Relaxed surfaces of SPd6Ag2 (Cmmm)

Miller indices refer to the conventional cell with roughly a = 4.0 Å, b = 17.7 Å, c = 4.0 Å. A slab's termination, or an adsorbate's site, needn't be the most stable one. Unless it was free, the lattice is the bulk crystal's, which may come from another functional.

A (010) slab (4 Ag, 12 Pd and 2 S atoms), relaxed in r2SCAN:
18
Lattice="5.6135 0 0 0.0397 5.6134 0 0 0 23.3502" pbc="T T F"
S 0.004 0.004 7.561
Pd 4.196 1.435 8.63
Pd 1.465 4.185 8.63
Pd 1.434 1.424 8.657
Pd 4.225 4.195 8.66
Ag 0.003 0.003 10.702
Pd 2.802 0.011 10.655
Pd 0.031 2.801 10.655
Ag 2.829 2.809 10.655
Ag 4.237 4.207 12.648
Ag 1.411 1.401 12.695
Pd 4.209 1.409 12.695
Pd 1.438 4.199 12.695
Pd 0.015 0.015 14.69
Pd 2.775 0.025 14.72
Pd 0.044 2.775 14.72
Pd 2.806 2.786 14.693
S 4.236 4.206 15.789

A (010) slab with H added as an adsorbate (8 Ag, 1 H, 24 Pd and 4 S atoms), relaxed in r2SCAN with the first 18 atoms held:
37
Lattice="-5.5738 5.6134 0 -5.6532 -5.6134 0 0 0 23.3502" pbc="T T F"
S -5.649 -5.609 6.311
S -5.609 0.004 6.311
Pd -7.071 -4.178 7.38
Pd -4.219 -4.189 7.407
Pd -9.802 -1.428 7.38
Pd -7.042 -1.418 7.41
Pd -4.188 -1.428 7.38
Pd -1.428 -1.418 7.41
Pd -7.031 1.435 7.38
Pd -4.179 1.424 7.407
Ag -8.437 -2.804 9.405
Pd -5.622 -2.812 9.405
Ag -2.824 -2.804 9.405
Pd -8.426 0.011 9.405
Pd -2.812 0.011 9.405
Pd -5.583 2.801 9.405
Ag -5.65 -5.611 9.452
Ag -5.611 0.003 9.452
Ag -7.023 -1.408 11.405
Ag -1.424 -1.407 11.404
Pd -4.177 4.196 11.443
Pd -4.217 -1.416 11.455
Ag -9.819 1.394 11.456
Pd -7.02 1.406 11.454
Ag -4.206 1.402 11.457
Pd -1.406 1.407 11.454
H -9.831 -1.385 13.344
Pd -5.605 -2.857 13.479
Pd -8.434 0.009 13.508
Pd -5.593 0.029 13.452
Pd -2.846 0.038 13.478
Pd -0.005 0 13.48
Pd -8.432 2.768 13.452
Pd -5.591 2.787 13.506
Pd -2.794 2.794 13.481
S -6.959 -1.409 14.565
S -1.493 -1.412 14.567

A (010) slab with H added as an adsorbate (8 Ag, 1 H, 24 Pd and 4 S atoms), relaxed in r2SCAN with the first 18 atoms held:
37
Lattice="-5.5738 5.6134 0 -5.6532 -5.6134 0 0 0 23.3502" pbc="T T F"
S -5.649 -5.609 6.311
S -5.609 0.004 6.311
Pd -7.071 -4.178 7.38
Pd -4.219 -4.189 7.407
Pd -9.802 -1.428 7.38
Pd -7.042 -1.418 7.41
Pd -4.188 -1.428 7.38
Pd -1.428 -1.418 7.41
Pd -7.031 1.435 7.38
Pd -4.179 1.424 7.407
Ag -8.437 -2.804 9.405
Pd -5.622 -2.812 9.405
Ag -2.824 -2.804 9.405
Pd -8.426 0.011 9.405
Pd -2.812 0.011 9.405
Pd -5.583 2.801 9.405
Ag -5.65 -5.611 9.452
Ag -5.611 0.003 9.452
Ag -4.239 -4.211 11.411
Ag -7.027 -1.403 11.403
Pd -4.208 -1.402 11.44
Ag -1.413 -1.403 11.406
Pd -7.004 1.416 11.439
Ag -4.2 1.402 11.442
Pd -1.412 1.407 11.438
Pd -4.176 4.191 11.438
Pd -5.6 0.014 13.426
Pd -2.8 2.794 13.427
Pd -5.62 -5.58 13.48
Pd -5.597 -2.844 13.503
Pd -2.86 -2.839 13.478
Pd -8.458 0.037 13.501
Pd -2.832 0.023 13.457
Pd -5.57 2.781 13.458
H -9.817 1.398 13.741
S -7.029 -1.403 14.541
S -1.413 -1.405 14.529
